Relaxed point defects in BN (Fmm2)

Each is one defect in a periodic cell, named by the atoms that it adds and removes. Nearby atoms may have rearranged, and its site needn't be the most stable one. Unless it was free, the lattice is the bulk crystal's, which may come from another functional.

C in place of one N atom (B48CN47, charge +1), loosely relaxed in r2SCAN+rVV10:
96
Lattice="-7.5061 -6.5869 0 7.5061 -6.5869 0 0 -6.5869 8.6534" pbc="T T T"
B -3.755 -9.886 0.03
B -1.252 -9.896 0.029
B 1.25 -9.893 0.029
B 3.752 -9.878 0.03
B -1.252 -3.28 0.029
B 1.25 -3.283 0.029
C 0.006 -13.16 1.408
N -4.964 -6.577 1.416
N -2.48 -6.586 1.406
N 0.006 -6.591 1.41
N 2.495 -6.589 1.407
N 4.984 -6.584 1.415
N -3.755 -9.877 1.473
N -1.253 -9.92 1.473
N 1.248 -9.923 1.474
N 3.751 -9.884 1.473
N -1.253 -3.255 1.473
N 1.248 -3.251 1.474
B -3.716 -6.582 2.132
B -1.238 -6.589 2.132
B 1.253 -6.59 2.128
B 3.737 -6.586 2.127
B -1.31 -13.166 2.171
B 1.325 -13.161 2.164
B -5.004 -9.859 2.195
B -2.506 -9.893 2.195
B -0.002 -9.912 2.197
B 2.502 -9.901 2.195
B 5 -9.867 2.195
B -0.002 -3.26 2.197
N -1.266 -13.165 3.598
N 1.277 -13.163 3.592
N -5.007 -9.857 3.636
N -2.505 -9.883 3.637
N -0.002 -9.907 3.638
N 2.499 -9.902 3.636
N 5.002 -9.876 3.637
N -3.738 -6.584 3.573
N -1.24 -6.59 3.572
N 1.255 -6.59 3.57
N 3.751 -6.585 3.569
N -0.002 -3.265 3.637
B -2.517 -13.171 4.309
B 0.007 -13.167 4.302
B 2.529 -13.168 4.309
B -2.489 -6.589 4.291
B 0.009 -6.591 4.286
B 2.503 -6.589 4.289
B -6.257 -9.859 4.359
B -3.755 -9.871 4.358
B -1.253 -9.891 4.359
B 1.25 -9.902 4.358
B 3.751 -9.89 4.358
B 6.253 -9.87 4.358
N -2.499 -13.174 5.744
N 0.005 -13.172 5.735
N 2.517 -13.176 5.743
N -2.496 -6.593 5.729
N 0.01 -6.592 5.731
N 2.519 -6.59 5.727
N -1.253 -16.466 5.801
N 1.249 -16.451 5.801
N -3.755 -9.87 5.8
N -1.253 -9.885 5.801
N 1.249 -9.901 5.801
N 3.751 -9.893 5.799
B -1.249 -6.593 6.436
B 1.27 -6.59 6.43
B -0.002 -16.462 6.521
B -3.745 -13.175 6.457
B -1.248 -13.174 6.461
B 1.265 -13.175 6.46
B 3.765 -13.179 6.457
B -5.004 -9.87 6.52
B -2.505 -9.877 6.52
B -0.002 -9.89 6.521
B 2.502 -9.894 6.52
B 5.001 -9.887 6.52
N -6.228 -13.173 7.871
N -3.742 -13.174 7.902
N -1.236 -13.176 7.898
N 1.259 -13.177 7.896
N 3.762 -13.179 7.902
N 6.259 -13.176 7.876
N -2.504 -16.481 7.964
N -0.002 -16.474 7.964
N 2.5 -16.467 7.964
N -2.504 -9.871 7.964
N -0.002 -9.878 7.963
N 2.5 -9.885 7.963
B 0.018 -6.585 8.541
B -4.982 -13.17 8.621
B -2.482 -13.174 8.62
B 0.013 -13.177 8.622
B 2.506 -13.177 8.622
B 5.003 -13.175 8.618

One interstitial H atom (B48HN48, atomic moments summing to 0.4 μB), loosely relaxed in r2SCAN+rVV10:
97
Lattice="-7.5061 -6.5869 0 7.5061 -6.5869 0 0 -6.5869 8.6534" pbc="T T T"
B -3.751 -9.874 0.021
B 3.755 -9.877 0.021
B -1.251 -9.834 0.02
B 1.254 -9.842 0.02
B -1.252 -3.36 0.018
B 1.255 -3.36 0.018
N -0.001 -13.603 1.412
N -5.012 -6.564 1.419
N -2.508 -6.574 1.424
N -0.002 -6.588 1.426
N 2.505 -6.57 1.424
N 5.009 -6.547 1.418
H -0.008 -1.494 1.383
N -3.754 -9.88 1.464
N 3.755 -9.881 1.464
N -1.253 -9.831 1.459
N 1.254 -9.844 1.46
N -1.25 -3.386 1.465
N 1.253 -3.391 1.465
B -1.254 -13.122 2.15
B -3.756 -6.56 2.143
B -1.253 -6.584 2.143
B 1.253 -6.582 2.143
B 3.757 -6.553 2.141
B 1.263 -13.177 2.157
B -4.999 -9.926 2.186
B -2.498 -9.862 2.181
B 0 -9.888 2.181
B 2.502 -9.863 2.182
B 5.003 -9.921 2.186
B 0.002 -3.412 2.19
N 1.242 -13.159 3.587
N -1.245 -13.15 3.585
N -5.003 -9.901 3.628
N -2.501 -9.875 3.625
N 0.001 -9.886 3.626
N 2.503 -9.872 3.626
N 5.005 -9.896 3.628
N -3.758 -6.556 3.585
N -1.254 -6.574 3.586
N 1.252 -6.573 3.586
N 3.757 -6.551 3.585
N 0.001 -3.369 3.629
B -0.005 -13.17 4.319
B -2.497 -13.138 4.307
B 2.498 -13.141 4.308
B -6.252 -9.908 4.35
B -3.749 -9.877 4.348
B -1.248 -9.882 4.345
B 1.251 -9.877 4.345
B 3.753 -9.871 4.347
B 6.255 -9.903 4.35
B -2.504 -6.559 4.305
B 0 -6.564 4.303
B 2.505 -6.556 4.304
N -5.004 -13.129 5.748
N -2.501 -13.139 5.749
N 2.497 -13.142 5.749
N 5.001 -13.132 5.748
N -0.001 -6.538 5.747
N 1.252 -16.455 5.79
N -1.25 -16.448 5.79
N -0.001 -13.162 5.759
N -3.751 -9.864 5.791
N -1.249 -9.883 5.79
N 1.25 -9.877 5.789
N 3.752 -9.858 5.79
B 0.002 -16.441 6.513
B -1.252 -13.156 6.475
B 1.249 -13.155 6.476
B -3.751 -13.14 6.469
B 3.749 -13.14 6.469
B -5.001 -9.858 6.511
B -2.499 -9.882 6.509
B 0.002 -9.896 6.509
B 2.502 -9.875 6.509
B 5.005 -9.851 6.51
B -1.253 -6.533 6.464
B 1.252 -6.534 6.463
N -3.754 -13.157 7.911
N -1.253 -13.164 7.918
N 1.249 -13.161 7.918
N -6.259 -13.132 7.913
N 3.749 -13.147 7.911
N 6.254 -13.127 7.912
N -2.504 -16.431 7.952
N 0.001 -16.424 7.954
N 2.506 -16.438 7.953
N -2.5 -9.903 7.953
N 0.001 -9.926 7.955
N 2.502 -9.897 7.953
B -5.001 -13.159 8.63
B -2.504 -13.162 8.635
B -0.001 -13.171 8.637
B 2.501 -13.156 8.634
B 4.997 -13.149 8.633
B -0.003 -6.591 8.602

One B vacancy (B47N48, net moment 3 μB), relaxed in r2SCAN+rVV10:
95
Lattice="-7.5061 -6.5869 0 7.5061 -6.5869 0 0 6.5869 8.6534" pbc="T T T"
B -5.001 -6.587 0.388
B -2.497 -6.587 0.379
B 0 -6.587 0.378
B 2.497 -6.587 0.379
B 5.001 -6.587 0.388
N -1.251 -9.894 1.073
N 1.251 -9.894 1.073
N -3.753 -3.293 1.073
N -1.251 -3.28 1.073
N 1.251 -3.28 1.073
N 3.753 -3.293 1.073
B 0 -9.898 1.791
N -4.997 -6.587 1.836
N -2.498 -6.587 1.822
N 0 -6.587 1.819
N 2.498 -6.587 1.822
N 4.997 -6.587 1.836
B -5.005 -3.299 1.793
B -2.501 -3.288 1.793
B 0 -3.276 1.791
B 2.501 -3.288 1.793
B 5.005 -3.299 1.793
N 0 0 1.823
B -3.743 -6.587 2.548
B -1.249 -6.587 2.541
B 1.249 -6.587 2.541
B 3.743 -6.587 2.548
B -1.264 0 2.541
B 1.264 0 2.541
N 0 -9.897 3.236
N -5.004 -3.298 3.237
N -2.502 -3.289 3.237
N 0 -3.277 3.236
N 2.502 -3.289 3.237
N 5.004 -3.298 3.237
N -3.751 -6.587 3.987
N -1.251 -6.587 3.981
N 1.251 -6.587 3.981
N 3.751 -6.587 3.987
B -6.255 -3.299 3.958
B -3.753 -3.293 3.958
B -1.251 -3.288 3.958
B 1.251 -3.288 3.958
B 3.753 -3.293 3.958
B 6.255 -3.299 3.958
N -1.255 0 3.984
N 1.255 0 3.984
B -2.498 -6.587 4.708
B 0 -6.587 4.702
B 2.498 -6.587 4.708
B -2.506 0 4.709
B 0 0 4.705
B 2.506 0 4.709
N -6.255 -3.291 5.4
N -3.753 -3.293 5.4
N -1.251 -3.296 5.4
N 1.251 -3.296 5.4
N 3.753 -3.293 5.4
N 6.255 -3.291 5.4
N 0 -6.587 6.135
B -5.004 -3.289 6.122
B -2.502 -3.298 6.122
B 0 -3.302 6.122
B 2.502 -3.298 6.122
B 5.004 -3.289 6.122
N -4.999 0 6.144
N -2.501 0 6.148
N 0 0 6.143
N 2.501 0 6.148
N 4.999 0 6.144
B 0 3.302 6.122
B -1.237 -6.587 6.866
B 1.237 -6.587 6.866
B -3.754 0 6.87
B -1.252 0 6.868
B 1.252 0 6.868
B 3.754 0 6.87
N -2.502 -3.3 7.563
N 0 -3.306 7.563
N 2.502 -3.3 7.563
N -2.502 3.3 7.563
N 0 3.306 7.563
N 2.502 3.3 7.563
B -3.753 -3.293 8.283
B -1.25 -3.316 8.284
B 1.25 -3.316 8.284
B 3.753 -3.293 8.283
N -6.156 0 8.263
N -3.741 0 8.312
N -1.248 0 8.309
N 1.248 0 8.309
N 3.741 0 8.312
N 6.156 0 8.263
B -1.25 3.316 8.284
B 1.25 3.316 8.284

One N vacancy (B48N47, net moment 1 μB), relaxed in r2SCAN+rVV10:
95
Lattice="-7.5061 -6.5869 0 7.5061 -6.5869 0 0 6.5869 8.6534" pbc="T T T"
B -5 -6.587 0.36
B -2.504 -6.587 0.363
B 0 -6.587 0.365
B 2.504 -6.587 0.363
B 5 -6.587 0.36
B 0 0 0.484
N -1.252 -9.873 1.086
N 1.252 -9.873 1.086
N -3.753 -3.293 1.086
N -1.252 -3.301 1.086
N 1.252 -3.301 1.086
N 3.753 -3.293 1.086
B 0 -9.887 1.807
N -5.058 -6.587 1.794
N -2.522 -6.587 1.808
N 0 -6.587 1.811
N 2.522 -6.587 1.808
N 5.058 -6.587 1.794
B -5.005 -3.291 1.806
B -2.502 -3.296 1.806
B 0 -3.287 1.807
B 2.502 -3.296 1.806
B 5.005 -3.291 1.806
B -3.786 -6.587 2.525
B -1.26 -6.587 2.531
B 1.26 -6.587 2.531
B 3.786 -6.587 2.525
B -1.156 0 2.465
B 1.156 0 2.465
N -5.004 -3.293 3.25
N -2.502 -3.293 3.25
N 2.502 -3.293 3.25
N 5.004 -3.293 3.25
N 0 -9.874 3.251
N 0 -3.3 3.251
N -1.212 0 3.919
N 1.212 0 3.919
N -3.766 -6.587 3.966
N -1.254 -6.587 3.978
N 1.254 -6.587 3.978
N 3.766 -6.587 3.966
B -6.256 -3.292 3.97
B -3.753 -3.293 3.97
B -1.25 -3.295 3.97
B 1.25 -3.295 3.97
B 3.753 -3.293 3.97
B 6.256 -3.292 3.97
B -2.506 -6.587 4.7
B 0 -6.587 4.703
B 2.506 -6.587 4.7
B -2.478 0 4.66
B 0 0 4.686
B 2.478 0 4.66
N -6.255 -3.293 5.413
N -3.753 -3.293 5.413
N -1.251 -3.294 5.413
N 1.251 -3.294 5.413
N 3.753 -3.293 5.413
N 6.255 -3.293 5.413
B -5.004 -3.294 6.134
B -2.502 -3.293 6.134
B 0 -3.293 6.134
B 2.502 -3.293 6.134
B 5.004 -3.294 6.134
N -2.49 0 6.112
N 0 0 6.127
N 2.49 0 6.112
B 0 3.293 6.134
N 0 -6.587 6.155
N -5.01 0 6.15
N 5.01 0 6.15
B -3.744 0 6.845
B -1.249 0 6.85
B 1.249 0 6.85
B 3.744 0 6.845
B -1.24 -6.587 6.89
B 1.24 -6.587 6.89
N -2.502 -3.292 7.576
N 0 -3.293 7.577
N 2.502 -3.292 7.576
N -2.502 3.292 7.576
N 0 3.293 7.577
N 2.502 3.292 7.576
B -3.753 -3.293 8.297
B -1.251 -3.291 8.298
B 1.251 -3.291 8.298
B 3.753 -3.293 8.297
N -3.75 0 8.29
N -1.251 0 8.295
N 1.251 0 8.295
N 3.75 0 8.29
B -1.251 3.291 8.298
B 1.251 3.291 8.298
N -6.274 0 8.354
N 6.274 0 8.354

One interstitial K atom (B48KN48, charge +1), loosely relaxed in r2SCAN+rVV10:
97
Lattice="-7.5061 -6.5869 0 7.5061 -6.5869 0 0 -6.5869 8.6534" pbc="T T T"
B -5.009 -7.335 0.356
B -2.51 -6.862 0.352
B -0.021 -6.497 0.358
B 5.002 -6.539 0.356
B 2.491 -6.417 0.358
K -5.205 -4.932 0.432
B -0.022 -0.361 0.352
N -3.744 -10.032 1.064
N -1.243 -9.734 1.066
N 3.766 -9.343 1.069
N 1.238 -9.242 1.073
N 1.25 -3.467 1.065
N -1.255 -3.224 1.064
N -0.003 -13.426 1.795
B -4.999 -10.049 1.79
B -2.495 -9.904 1.785
B 5.013 -9.621 1.786
B -0.006 -9.531 1.79
B 2.507 -9.268 1.813
N -5.013 -7.177 1.811
N -2.522 -6.784 1.794
N -0.025 -6.473 1.802
N 5.004 -6.508 1.799
N 2.492 -6.427 1.805
B 0.001 -3.36 1.786
B 1.239 -13.539 2.532
B -1.254 -13.215 2.518
B -3.761 -6.918 2.527
B -1.273 -6.592 2.522
B 1.233 -6.456 2.525
B 3.75 -6.466 2.526
N -5.001 -9.99 3.236
N -2.498 -9.891 3.228
N 0.001 -9.68 3.226
N 5.006 -9.724 3.224
N 2.504 -9.544 3.231
N 0.004 -3.326 3.23
B -1.25 -9.821 3.948
B 6.261 -9.838 3.947
N 1.242 -13.312 3.955
N -1.256 -13.174 3.96
B -6.249 -9.906 3.955
B -3.751 -9.903 3.952
B 1.251 -9.697 3.952
B 3.759 -9.715 3.951
N -3.771 -6.718 3.955
N -1.267 -6.584 3.964
N 1.238 -6.542 3.969
N 3.741 -6.536 3.97
B -2.51 -13.18 4.683
B -0.007 -13.197 4.681
B 2.49 -13.235 4.682
B -2.519 -6.616 4.679
B -0.013 -6.609 4.687
B 2.49 -6.618 4.69
N -1.253 -9.862 5.392
N 1.252 -9.886 5.384
N 3.757 -9.884 5.385
N -3.755 -9.767 5.395
N 6.265 -9.842 5.392
N -6.248 -9.75 5.397
B 0.006 -16.309 6.11
N -5.018 -13.42 6.131
N -2.516 -13.288 6.127
N 4.992 -13.16 6.123
N -0.015 -13.128 6.124
N 2.49 -13.088 6.119
B -0.001 -9.92 6.11
B 2.505 -9.95 6.108
B 5.013 -9.898 6.108
B -2.502 -9.763 6.11
B -5 -9.612 6.107
N -0.012 -6.748 6.129
B -3.757 -13.489 6.839
B -1.264 -13.211 6.846
B 1.238 -13.068 6.84
B 3.743 -13.087 6.842
B 1.231 -6.951 6.838
B -1.265 -6.677 6.845
N 2.505 -15.918 7.542
N -2.485 -16.528 7.553
N 0.005 -16.156 7.556
N 2.507 -10.053 7.55
N -0.01 -9.985 7.554
N -2.505 -9.65 7.556
B -1.246 -16.336 8.275
B 1.231 -15.854 8.261
B 3.777 -15.945 8.263
N -6.277 -13.782 8.282
N -3.759 -13.703 8.284
N 6.25 -13.298 8.291
N -1.273 -13.227 8.292
N 1.234 -13.025 8.287
N 3.746 -13.041 8.289
B 1.249 -10.049 8.272
B 3.766 -10.029 8.272
B -1.253 -9.824 8.274

One interstitial K atom (B48KN48, charge -1), relaxed in r2SCAN+rVV10:
97
Lattice="-7.5061 -6.5869 0 7.5061 -6.5869 0 0 -6.5869 8.6534" pbc="T T T"
B -4.985 -7.325 0.003
K 1.86 -11.525 0.197
N 0.004 -13.513 1.428
N -3.741 -9.994 1.435
N -1.237 -9.738 1.432
N 3.75 -9.556 1.424
N 1.246 -9.316 1.449
N -2.511 -6.727 1.433
N 5.019 -6.569 1.435
N -0.009 -6.471 1.437
N 2.505 -6.443 1.433
N 1.251 -3.443 1.43
N -1.261 -3.318 1.433
N -4.996 -7.146 1.452
B -2.491 -9.889 2.149
B 4.997 -9.782 2.147
B 1.263 -13.54 2.177
B -1.239 -13.281 2.151
B -4.998 -9.991 2.157
B 0.013 -9.614 2.163
B 2.494 -9.523 2.174
B -3.759 -6.851 2.163
B -1.257 -6.579 2.155
B 1.249 -6.477 2.159
B 3.759 -6.502 2.156
B 0.001 -3.382 2.155
N 1.253 -13.339 3.604
N -1.245 -13.211 3.593
N -5.001 -9.896 3.594
N -2.495 -9.879 3.594
N 0.006 -9.771 3.599
N 4.999 -9.845 3.59
N 2.502 -9.724 3.601
N -3.757 -6.698 3.599
N -1.253 -6.595 3.599
N 1.253 -6.571 3.596
N 3.756 -6.567 3.596
N -0.001 -3.313 3.594
B 2.503 -13.255 4.331
B -2.501 -13.189 4.318
B 0.006 -13.221 4.324
B -1.245 -9.852 4.317
B 6.256 -9.867 4.316
B -6.25 -9.817 4.319
B -3.751 -9.835 4.316
B 1.255 -9.805 4.33
B 3.751 -9.838 4.322
B 2.503 -6.65 4.323
B -2.504 -6.62 4.318
B 0.005 -6.636 4.32
N 1.255 -16.227 5.747
N -1.24 -16.418 5.76
N -2.507 -13.227 5.762
N -0.003 -13.11 5.761
N 2.504 -13.109 5.762
N 1.25 -9.953 5.76
N -1.253 -9.891 5.763
N 3.76 -9.945 5.76
N -3.752 -9.71 5.754
N 0.002 -6.764 5.757
N 2.502 -6.826 5.752
N -2.496 -6.583 5.763
B 0.009 -16.257 6.485
B -3.756 -13.388 6.485
B -1.255 -13.157 6.485
B 3.758 -13.098 6.485
B 1.252 -13.045 6.486
B 0 -9.964 6.484
B 2.506 -10.015 6.484
B 5.015 -9.899 6.481
B -2.505 -9.776 6.475
B -4.999 -9.543 6.481
B 1.25 -6.925 6.486
B -1.243 -6.698 6.478
N -2.483 -16.485 7.924
N 0.007 -16.086 7.922
N 2.517 -15.834 7.9
N -3.758 -13.551 7.923
N 6.266 -13.347 7.925
N -1.265 -13.156 7.928
N 1.25 -12.979 7.92
N 3.768 -13.047 7.926
N 2.509 -10.079 7.917
N -0.011 -10.014 7.926
N -2.509 -9.716 7.921
N 1.241 -7.225 7.905
B -1.237 -16.299 8.64
B 3.766 -16.035 8.633
B -2.511 -13.341 8.642
B 5.017 -13.173 8.645
B -0.003 -13.076 8.648
B 2.507 -13.017 8.647
B 1.253 -10.041 8.643
B 3.763 -9.977 8.646
B -1.259 -9.891 8.644
B -0.008 -7.034 8.636
B 1.237 -15.729 8.652

One interstitial K atom (B48KN48, charge -3, atomic moments summing to 0.9 μB), relaxed in r2SCAN+rVV10:
97
Lattice="-7.5061 -6.5869 0 7.5061 -6.5869 0 0 -6.5869 8.6534" pbc="T T T"
B -5.18 -7.096 -0.001
B 2.304 -6.714 0.02
B 4.841 -6.703 0.005
B -2.676 -6.605 0.019
B -0.173 -6.407 0.014
B -0.326 -1.047 0.021
K 0.455 -11.592 0.125
N -3.566 -9.887 1.422
N 3.939 -9.727 1.422
N -1.072 -9.539 1.425
N 1.439 -9.446 1.443
N 1.433 -3.438 1.422
N -1.065 -3.311 1.439
N -0.178 -13.701 1.503
N -5.172 -6.952 1.459
N 4.847 -6.716 1.466
N -2.671 -6.606 1.462
N -0.161 -6.475 1.462
N 2.344 -6.549 1.477
B -4.829 -9.969 2.14
B 5.206 -9.87 2.13
B -2.313 -9.764 2.145
B 2.687 -9.676 2.137
B 0.163 -3.393 2.146
B 1.063 -13.551 2.194
B -1.405 -13.417 2.191
B 0.189 -9.554 2.161
B -3.926 -6.729 2.175
B 3.593 -6.61 2.181
B -1.409 -6.531 2.185
B 1.096 -6.525 2.188
N 1.088 -13.302 3.628
N -1.412 -13.229 3.632
N -4.826 -9.934 3.591
N 5.185 -9.924 3.591
N -2.32 -9.843 3.588
N 0.18 -9.78 3.591
N 2.681 -9.848 3.581
N -3.916 -6.648 3.621
N -1.407 -6.577 3.63
N 1.092 -6.599 3.636
N 3.592 -6.603 3.633
N 0.18 -3.362 3.601
B -6.079 -9.874 4.321
B -3.572 -9.891 4.317
B 1.434 -9.884 4.307
B 3.935 -9.9 4.303
B 6.436 -9.873 4.317
B -1.068 -9.841 4.325
B -2.661 -6.593 4.35
B -2.664 -13.185 4.352
B -0.163 -13.202 4.353
B 2.339 -13.223 4.351
B -0.156 -6.652 4.364
B 2.341 -6.655 4.356
N 1.44 -10.031 5.738
N 3.936 -9.903 5.746
N -1.071 -16.3 5.752
N 1.428 -16.287 5.753
N -2.672 -13.163 5.791
N 4.845 -13.169 5.787
N -0.167 -13.064 5.785
N 2.339 -13.137 5.787
N -3.571 -9.865 5.756
N -1.064 -9.892 5.755
N -0.157 -6.805 5.796
N 2.339 -6.791 5.795
B 0.18 -16.107 6.48
B -3.916 -13.316 6.513
B 3.592 -13.169 6.521
B -1.421 -13.062 6.516
B 1.083 -13.05 6.519
B 0.192 -10.035 6.49
B 2.69 -10.015 6.468
B -2.31 -9.803 6.502
B 5.182 -9.751 6.474
B -4.817 -9.734 6.484
B 1.091 -7.009 6.528
B -1.417 -6.716 6.532
N -2.323 -16.242 7.907
N 2.692 -16.225 7.907
N 0.178 -15.805 7.89
N 6.084 -13.354 7.949
N -1.438 -13.011 7.948
N 1.07 -12.996 7.942
N 0.208 -10.113 7.897
N 2.71 -10.076 7.908
N -2.294 -9.636 7.912
N 1.097 -7.331 7.93
N -3.925 -13.394 7.953
N 3.582 -13.221 7.952
B -3.56 -16.471 8.627
B -1.082 -15.937 8.63
B 1.498 -15.704 8.631
B 1.434 -10.103 8.614
B -3.535 -9.668 8.616
B -0.929 -9.373 8.641

One interstitial K atom (B48KN48, charge -2, atomic moments summing to 0.4 μB), loosely relaxed in r2SCAN+rVV10:
97
Lattice="-7.5061 -6.5869 0 7.5061 -6.5869 0 0 -6.5869 8.6534" pbc="T T T"
B -4.971 -7.373 0.003
K 1.894 -11.516 0.155
N 0.007 -13.497 1.426
N -3.749 -10 1.44
N -1.245 -9.768 1.439
N 3.749 -9.552 1.436
N -2.506 -6.709 1.429
N 5.019 -6.576 1.428
N 0.001 -6.472 1.435
N 2.512 -6.443 1.425
N 1.247 -3.436 1.436
N -1.262 -3.313 1.433
N 1.239 -9.347 1.468
N -4.995 -7.109 1.456
B -1.241 -13.283 2.149
B -1.252 -6.572 2.145
B 1.267 -13.523 2.172
B -5.001 -9.986 2.161
B -2.495 -9.906 2.158
B 4.988 -9.776 2.155
B 0.011 -9.643 2.161
B 2.488 -9.527 2.177
B -3.758 -6.823 2.159
B 1.257 -6.484 2.15
B 3.763 -6.512 2.152
B -0.005 -3.375 2.157
N 1.254 -13.314 3.602
N -1.245 -13.208 3.592
N -5.006 -9.901 3.602
N -2.502 -9.897 3.603
N 5.001 -9.854 3.597
N 0.001 -9.811 3.602
N 2.499 -9.746 3.605
N -3.753 -6.669 3.594
N -1.248 -6.582 3.591
N 1.257 -6.568 3.592
N 3.758 -6.565 3.594
N -0.001 -3.319 3.6
B -2.499 -13.183 4.321
B 0.005 -13.21 4.322
B 2.507 -13.223 4.323
B -3.754 -9.852 4.329
B -1.251 -9.878 4.322
B 3.751 -9.85 4.326
B 6.253 -9.884 4.325
B -6.253 -9.83 4.332
B 1.251 -9.835 4.326
B -2.499 -6.6 4.315
B 0.006 -6.627 4.314
B 2.507 -6.641 4.322
N -1.249 -16.457 5.767
N 1.252 -16.248 5.762
N -2.503 -13.209 5.763
N 0.001 -13.103 5.759
N 2.51 -13.08 5.755
N 1.245 -9.964 5.761
N 3.752 -9.952 5.758
N -1.255 -9.901 5.764
N -3.755 -9.728 5.764
N 0.004 -6.758 5.752
N 2.506 -6.81 5.751
N -2.492 -6.571 5.754
B -0.002 -16.3 6.499
B -3.75 -13.373 6.491
B -1.25 -13.156 6.486
B 3.763 -13.069 6.481
B 1.259 -13.009 6.479
B -0.004 -9.965 6.485
B 2.503 -10.025 6.485
B 5.004 -9.926 6.49
B -2.504 -9.787 6.488
B -4.999 -9.527 6.495
B 1.252 -6.931 6.483
B -1.243 -6.701 6.474
N -2.499 -16.51 7.927
N -0.005 -16.145 7.927
N 2.516 -15.809 7.906
N -3.748 -13.528 7.919
N 6.265 -13.359 7.915
N -1.249 -13.175 7.926
N 3.773 -13.021 7.916
N 1.262 -12.906 7.906
N 2.5 -10.103 7.913
N -0.013 -10.007 7.927
N -2.508 -9.718 7.922
N 1.242 -7.215 7.899
B -1.242 -16.346 8.64
B 3.76 -16.009 8.636
B -2.501 -13.338 8.637
B 5.014 -13.188 8.642
B 0.02 -13.116 8.64
B 2.514 -12.988 8.633
B 1.25 -10.042 8.645
B 3.749 -9.972 8.65
B -1.263 -9.888 8.645
B -0.001 -7.014 8.628
B 1.205 -15.631 8.65

One interstitial K atom (B48KN48, atomic moments summing to 0.5 μB), loosely relaxed in r2SCAN+rVV10:
97
Lattice="-7.5061 -6.5869 0 7.5061 -6.5869 0 0 -6.5869 8.6534" pbc="T T T"
K 1.841 -11.542 0.248
N 0.005 -13.528 1.425
N -3.736 -10.007 1.438
N -1.233 -9.731 1.435
N 3.749 -9.548 1.429
N -2.513 -6.728 1.432
N 5.022 -6.567 1.433
N -0.012 -6.455 1.434
N 2.507 -6.429 1.432
N 1.249 -3.454 1.433
N -1.264 -3.326 1.434
N 1.247 -9.289 1.451
N -4.997 -7.169 1.45
B 1.256 -13.589 2.175
B -1.239 -13.292 2.151
B -4.997 -10.006 2.154
B -2.486 -9.892 2.153
B 4.997 -9.776 2.152
B 0.01 -9.579 2.166
B 2.498 -9.476 2.177
B -3.755 -6.88 2.161
B -1.259 -6.571 2.153
B 1.249 -6.462 2.152
B 3.761 -6.496 2.152
B -0.003 -3.391 2.154
N 1.254 -13.372 3.602
N -1.245 -13.223 3.594
N -4.999 -9.919 3.595
N -2.494 -9.885 3.597
N 5.001 -9.838 3.595
N 0.008 -9.743 3.602
N 2.505 -9.69 3.605
N -3.757 -6.723 3.597
N -1.256 -6.585 3.597
N 3.756 -6.552 3.594
N 1.252 -6.549 3.593
N 0.001 -3.329 3.596
B 2.503 -13.276 4.327
B -2.502 -13.185 4.316
B 0.004 -13.239 4.319
B -3.75 -9.856 4.318
B 6.259 -9.873 4.317
B -6.249 -9.845 4.318
B -1.245 -9.847 4.319
B 1.256 -9.782 4.329
B 3.755 -9.822 4.325
B -2.504 -6.624 4.317
B 0.003 -6.616 4.315
B 2.502 -6.623 4.317
N -1.24 -16.416 5.762
N 1.258 -16.251 5.752
N -2.507 -13.226 5.761
N -0.004 -13.127 5.759
N 2.504 -13.126 5.763
N -1.252 -9.887 5.764
N 1.251 -9.934 5.764
N 3.762 -9.929 5.765
N -3.752 -9.726 5.758
N 0.001 -6.751 5.754
N 2.5 -6.802 5.752
N -2.496 -6.588 5.762
B 0.008 -16.251 6.482
B -3.755 -13.388 6.477
B -1.257 -13.16 6.483
B 1.25 -13.068 6.481
B 3.76 -13.108 6.482
B -0.001 -9.954 6.485
B 2.507 -9.988 6.483
B 5.018 -9.894 6.484
B -2.503 -9.78 6.478
B -4.997 -9.541 6.475
B 1.247 -6.931 6.472
B -1.245 -6.7 6.477
N -2.482 -16.492 7.929
N 0.007 -16.078 7.923
N 2.516 -15.843 7.903
N -3.757 -13.553 7.919
N 6.265 -13.349 7.924
N -1.267 -13.145 7.928
N 1.248 -12.99 7.92
N 3.767 -13.044 7.925
N 2.511 -10.064 7.923
N -0.01 -10.017 7.929
N -2.509 -9.724 7.924
N 1.244 -7.221 7.9
B -1.238 -16.296 8.642
B 3.767 -16.043 8.633
B 1.238 -15.734 8.643
B -4.985 -13.891 8.643
B -2.511 -13.336 8.64
B 5.017 -13.166 8.644
B -0.007 -13.051 8.645
B 2.508 -13.005 8.644
B 1.253 -10.054 8.645
B 3.768 -10.002 8.65
B -1.26 -9.902 8.645
B -0.008 -7.032 8.629
